Relaxed structures: K(110) on Sn-ended Ti2SnC(0001) (211 MAX structure)

The metal film is strained to fit the substrate, and the learned potential PET-MAD placed it. DFT then relaxed the substrate's upper half and the film's two nearest planes, with the rest of the film rigid.

The interface (26 C, 24 K, 26 Sn and 52 Ti atoms), relaxed in r2SCAN+rVV10:
128
Lattice="-1.5781 8.1998 0 -12.6245 -5.4666 0 0 0 37.0474" pbc="T T F"
Ti -12.624 -3.644 5.5
Ti -9.468 -3.644 5.5
Ti -11.046 -0.911 5.5
Ti -7.89 -0.911 5.5
Ti -4.734 -0.911 5.5
Ti -12.624 1.822 5.5
Ti -9.468 1.822 5.5
Ti -6.312 1.822 5.5
Ti -3.156 1.822 5.5
Ti -7.89 4.556 5.5
Ti -4.734 4.556 5.5
Ti -1.578 4.556 5.5
Ti -3.156 7.289 5.5
C -11.046 -2.733 6.545
C -7.89 -2.733 6.545
C -12.624 0 6.545
C -9.468 0 6.545
C -6.312 0 6.545
C -3.156 0 6.545
C 0 0 6.545
C -11.046 2.733 6.545
C -7.89 2.733 6.545
C -4.734 2.733 6.545
C -1.578 2.733 6.545
C -6.312 5.467 6.545
C -3.156 5.467 6.545
Ti -11.046 -4.555 7.696
Ti -12.624 -1.822 7.696
Ti -9.468 -1.822 7.696
Ti -6.312 -1.822 7.696
Ti -11.046 0.912 7.696
Ti -7.89 0.911 7.696
Ti -4.734 0.912 7.696
Ti -1.578 0.912 7.696
Ti -9.468 3.645 7.696
Ti -6.312 3.645 7.696
Ti -3.156 3.645 7.696
Ti -4.734 6.378 7.696
Ti -1.578 6.378 7.696
Sn -12.625 -3.644 10.012
Sn -9.468 -3.644 10.012
Sn -11.046 -0.911 10.012
Sn -7.89 -0.911 10.012
Sn -4.734 -0.911 10.012
Sn -12.624 1.822 10.012
Sn -9.468 1.822 10.012
Sn -6.312 1.822 10.012
Sn -3.156 1.822 10.012
Sn -7.89 4.556 10.012
Sn -4.734 4.556 10.012
Sn -1.578 4.556 10.012
Sn -3.156 7.289 10.012
Ti -11.049 -4.558 12.319
Ti -12.628 -1.83 12.314
Ti -9.47 -1.828 12.322
Ti -6.318 -1.827 12.321
Ti -11.048 0.91 12.314
Ti -7.896 0.904 12.315
Ti -4.734 0.905 12.318
Ti -1.585 0.906 12.322
Ti -9.475 3.644 12.319
Ti -6.314 3.644 12.313
Ti -3.16 3.64 12.318
Ti -4.739 6.378 12.322
Ti -1.584 6.376 12.315
C -11.049 -2.74 13.44
C -7.896 -2.734 13.446
C -12.628 -0.004 13.427
C -9.468 -0.001 13.437
C -6.316 -0.01 13.435
C -3.161 0 13.449
C -11.047 2.734 13.44
C -7.895 2.733 13.427
C -4.733 2.732 13.434
C -1.581 2.728 13.438
C -6.314 5.46 13.439
C -3.159 5.47 13.436
C -1.583 8.193 13.438
Ti -12.629 -3.651 14.536
Ti -11.049 -0.911 14.525
Ti -7.896 -0.91 14.548
Ti -4.741 -0.917 14.542
Ti -12.626 1.819 14.528
Ti -9.468 1.823 14.535
Ti -6.317 1.819 14.513
Ti -3.158 1.826 14.549
Ti -7.896 4.551 14.534
Ti -4.731 4.557 14.536
Ti -1.585 4.555 14.525
Ti -3.159 7.287 14.546
Ti -9.472 -3.647 14.55
Sn -12.655 -1.807 16.861
Sn -11.04 0.863 16.938
Sn -4.778 0.892 16.903
Sn -6.271 3.624 16.851
Sn -1.53 6.378 16.919
Sn -11.037 -4.558 16.98
Sn -9.5 -1.839 17.029
Sn -6.304 -1.842 16.998
Sn -1.547 0.894 17.047
Sn -7.881 0.952 16.968
Sn -9.443 3.636 17.033
Sn -4.749 6.386 17.041
Sn -3.159 3.634 17.07
K -11.912 -2.654 19.959
K -7.893 -0.642 19.963
K -3.519 1.294 19.977
K -11.117 2.339 19.967
K -7.145 4.296 19.953
K -2.806 5.841 19.986
K -8.714 -3.307 23.924
K -4.497 -1.484 23.904
K -11.607 -0.122 23.947
K -0.303 0.333 23.89
K -7.381 1.722 23.954
K -3.183 3.531 24.006
K -12.227 -2.655 27.812
K -8.019 -0.833 27.812
K -3.811 0.99 27.812
K -10.912 2.356 27.812
K -6.704 4.178 27.812
K -2.495 6.001 27.812
K -8.676 -3.338 31.561
K -4.468 -1.516 31.561
K -11.569 -0.149 31.561
K -0.26 0.306 31.561
K -7.361 1.673 31.561
K -3.153 3.495 31.561

The substrate's slab alone (26 C, 26 Sn and 52 Ti atoms), relaxed in r2SCAN+rVV10:
104
Lattice="-1.5781 8.1998 0 -12.6245 -5.4666 0 0 0 37.0474" pbc="T T F"
Ti -12.624 -3.644 5.5
Ti -9.468 -3.644 5.5
Ti -11.046 -0.911 5.5
Ti -7.89 -0.911 5.5
Ti -4.734 -0.911 5.5
Ti -12.624 1.822 5.5
Ti -9.468 1.822 5.5
Ti -6.312 1.822 5.5
Ti -3.156 1.822 5.5
Ti -7.89 4.556 5.5
Ti -4.734 4.556 5.5
Ti -1.578 4.556 5.5
Ti -3.156 7.289 5.5
C -11.046 -2.733 6.545
C -7.89 -2.733 6.545
C -12.624 0 6.545
C -9.468 0 6.545
C -6.312 0 6.545
C -3.156 0 6.545
C 0 0 6.545
C -11.046 2.733 6.545
C -7.89 2.733 6.545
C -4.734 2.733 6.545
C -1.578 2.733 6.545
C -6.312 5.467 6.545
C -3.156 5.467 6.545
Ti -11.046 -4.555 7.696
Ti -12.624 -1.822 7.696
Ti -9.468 -1.822 7.696
Ti -6.312 -1.822 7.696
Ti -11.046 0.912 7.696
Ti -7.89 0.911 7.696
Ti -4.734 0.912 7.696
Ti -1.578 0.912 7.696
Ti -9.468 3.645 7.696
Ti -6.312 3.645 7.696
Ti -3.156 3.645 7.696
Ti -4.734 6.378 7.696
Ti -1.578 6.378 7.696
Sn -12.625 -3.644 10.012
Sn -9.468 -3.644 10.012
Sn -11.046 -0.911 10.012
Sn -7.89 -0.911 10.012
Sn -4.734 -0.911 10.012
Sn -12.624 1.822 10.012
Sn -9.468 1.822 10.012
Sn -6.312 1.822 10.012
Sn -3.156 1.822 10.012
Sn -7.89 4.556 10.012
Sn -4.734 4.556 10.012
Sn -1.578 4.556 10.012
Sn -3.156 7.289 10.012
Ti -11.047 -4.553 12.328
Ti -12.624 -1.825 12.322
Ti -9.469 -1.824 12.327
Ti -6.314 -1.823 12.328
Ti -11.047 0.914 12.32
Ti -7.893 0.909 12.321
Ti -4.733 0.91 12.324
Ti -1.58 0.909 12.328
Ti -9.472 3.648 12.325
Ti -6.312 3.648 12.322
Ti -3.158 3.645 12.323
Ti -4.736 6.381 12.329
Ti -1.581 6.381 12.323
C -11.047 -2.733 13.448
C -7.892 -2.732 13.45
C -12.624 0.002 13.436
C -9.468 0.002 13.441
C -6.313 -0.001 13.443
C -0.001 0 13.447
C -11.045 2.738 13.444
C -7.891 2.736 13.438
C -4.734 2.736 13.441
C -1.576 2.733 13.442
C -6.312 5.468 13.447
C -3.156 5.472 13.443
C -3.157 0.002 13.451
Ti -11.047 -0.905 14.542
Ti -12.621 1.828 14.543
Ti -9.467 1.823 14.543
Ti -6.314 1.827 14.535
Ti -3.155 1.825 14.548
Ti -7.89 4.555 14.549
Ti -4.733 4.561 14.549
Ti -1.578 4.557 14.538
Ti -12.626 -3.642 14.554
Ti -9.468 -3.641 14.559
Ti -7.894 -0.909 14.552
Ti -4.737 -0.906 14.555
Ti -3.155 7.288 14.558
Sn -12.642 -1.807 16.974
Sn -11.06 0.907 17
Sn -7.882 0.917 17.027
Sn -4.759 0.925 16.985
Sn -6.307 3.643 16.978
Sn -1.548 6.368 16.991
Sn -11.054 -4.547 17.067
Sn -9.491 -1.808 17.094
Sn -6.318 -1.83 17.057
Sn -1.574 0.904 17.109
Sn -9.454 3.623 17.074
Sn -3.164 3.643 17.053
Sn -4.745 6.383 17.11

The strained film alone (24 K atoms), relaxed in r2SCAN+rVV10:
24
Lattice="-1.5781 8.1998 0 -12.6245 -5.4666 0 0 0 37.0474" pbc="T T F"
K -11.988 -2.56 20.012
K -7.875 -0.645 20.032
K -3.6 1.245 20.026
K -11.13 2.318 20.032
K -7.043 4.204 20.013
K -2.755 5.882 20.037
K -8.713 -3.303 23.862
K -4.5 -1.472 23.855
K -0.294 0.331 23.855
K -11.599 -0.124 23.955
K -7.396 1.724 23.967
K -3.188 3.529 24.003
K -12.227 -2.655 27.812
K -8.019 -0.833 27.812
K -3.811 0.99 27.812
K -10.912 2.356 27.812
K -6.704 4.178 27.812
K -2.495 6.001 27.812
K -8.676 -3.338 31.561
K -4.468 -1.516 31.561
K -11.569 -0.149 31.561
K -0.26 0.306 31.561
K -7.361 1.673 31.561
K -3.153 3.495 31.561

The substrate's slab alone (26 C, 26 Sn and 52 Ti atoms), relaxed in r2SCAN+rVV10:
104
Lattice="-1.5781 8.1998 0 -12.6245 -5.4666 0 0 0 37.0474" pbc="T T F"
Ti -12.624 -3.644 5.5
Ti -9.468 -3.644 5.5
Ti -11.046 -0.911 5.5
Ti -7.89 -0.911 5.5
Ti -4.734 -0.911 5.5
Ti -12.624 1.822 5.5
Ti -9.468 1.822 5.5
Ti -6.312 1.822 5.5
Ti -3.156 1.822 5.5
Ti -7.89 4.556 5.5
Ti -4.734 4.556 5.5
Ti -1.578 4.556 5.5
Ti -3.156 7.289 5.5
C -11.046 -2.733 6.545
C -7.89 -2.733 6.545
C -12.624 0 6.545
C -9.468 0 6.545
C -6.312 0 6.545
C -3.156 0 6.545
C 0 0 6.545
C -11.046 2.733 6.545
C -7.89 2.733 6.545
C -4.734 2.733 6.545
C -1.578 2.733 6.545
C -6.312 5.467 6.545
C -3.156 5.467 6.545
Ti -11.046 -4.555 7.696
Ti -12.624 -1.822 7.696
Ti -9.468 -1.822 7.696
Ti -6.312 -1.822 7.696
Ti -11.046 0.912 7.696
Ti -7.89 0.911 7.696
Ti -4.734 0.912 7.696
Ti -1.578 0.912 7.696
Ti -9.468 3.645 7.696
Ti -6.312 3.645 7.696
Ti -3.156 3.645 7.696
Ti -4.734 6.378 7.696
Ti -1.578 6.378 7.696
Sn -12.625 -3.644 10.012
Sn -9.468 -3.644 10.012
Sn -11.046 -0.911 10.012
Sn -7.89 -0.911 10.012
Sn -4.734 -0.911 10.012
Sn -12.624 1.822 10.012
Sn -9.468 1.822 10.012
Sn -6.312 1.822 10.012
Sn -3.156 1.822 10.012
Sn -7.89 4.556 10.012
Sn -4.734 4.556 10.012
Sn -1.578 4.556 10.012
Sn -3.156 7.289 10.012
Ti -11.046 -4.555 12.323
Ti -12.624 -1.822 12.323
Ti -9.468 -1.822 12.323
Ti -6.312 -1.822 12.323
Ti -11.046 0.911 12.323
Ti -7.89 0.911 12.323
Ti -4.734 0.911 12.323
Ti -1.578 0.911 12.323
Ti -9.468 3.644 12.323
Ti -6.312 3.644 12.323
Ti -3.156 3.644 12.323
Ti -4.734 6.378 12.323
Ti -1.578 6.378 12.323
C -11.047 -2.733 13.44
C -7.891 -2.733 13.44
C -12.625 0 13.44
C -9.469 0 13.44
C -6.312 0 13.44
C -3.156 0 13.44
C 0 0 13.44
C -11.047 2.733 13.44
C -7.891 2.733 13.44
C -4.734 2.733 13.44
C -1.578 2.733 13.44
C -6.312 5.467 13.44
C -3.156 5.467 13.44
Ti -12.624 -3.644 14.539
Ti -9.468 -3.644 14.539
Ti -11.046 -0.911 14.539
Ti -7.89 -0.911 14.539
Ti -4.734 -0.911 14.539
Ti -12.624 1.822 14.539
Ti -9.468 1.822 14.539
Ti -6.312 1.822 14.539
Ti -3.156 1.822 14.539
Ti -7.89 4.556 14.539
Ti -4.734 4.555 14.539
Ti -1.578 4.555 14.539
Ti -3.156 7.289 14.539
Sn -11.041 -4.552 17.037
Sn -12.619 -1.819 17.037
Sn -9.463 -1.819 17.037
Sn -6.307 -1.819 17.037
Sn -11.041 0.914 17.037
Sn -7.885 0.914 17.037
Sn -4.729 0.914 17.037
Sn -1.573 0.914 17.037
Sn -9.463 3.648 17.037
Sn -6.307 3.647 17.037
Sn -3.151 3.648 17.037
Sn -4.729 6.381 17.037
Sn -1.573 6.381 17.037

The strained film alone (24 K atoms), relaxed in r2SCAN+rVV10:
24
Lattice="-1.5781 8.1998 0 -12.6245 -5.4666 0 0 0 37.0474" pbc="T T F"
K -12.237 -2.714 19.185
K -8.028 -0.892 19.185
K -3.82 0.93 19.185
K -10.922 2.297 19.185
K -6.713 4.119 19.185
K -2.505 5.941 19.185
K -8.692 -3.397 23.036
K -4.484 -1.575 23.036
K -11.585 -0.209 23.036
K -0.276 0.247 23.036
K -7.377 1.614 23.036
K -3.169 3.436 23.036
K -12.24 -2.716 26.748
K -8.032 -0.893 26.748
K -3.824 0.929 26.748
K -10.925 2.296 26.748
K -6.717 4.118 26.748
K -2.509 5.94 26.748
K -8.69 -3.399 30.497
K -4.481 -1.577 30.497
K -11.583 -0.21 30.497
K -0.273 0.246 30.497
K -7.375 1.612 30.497
K -3.166 3.434 30.497
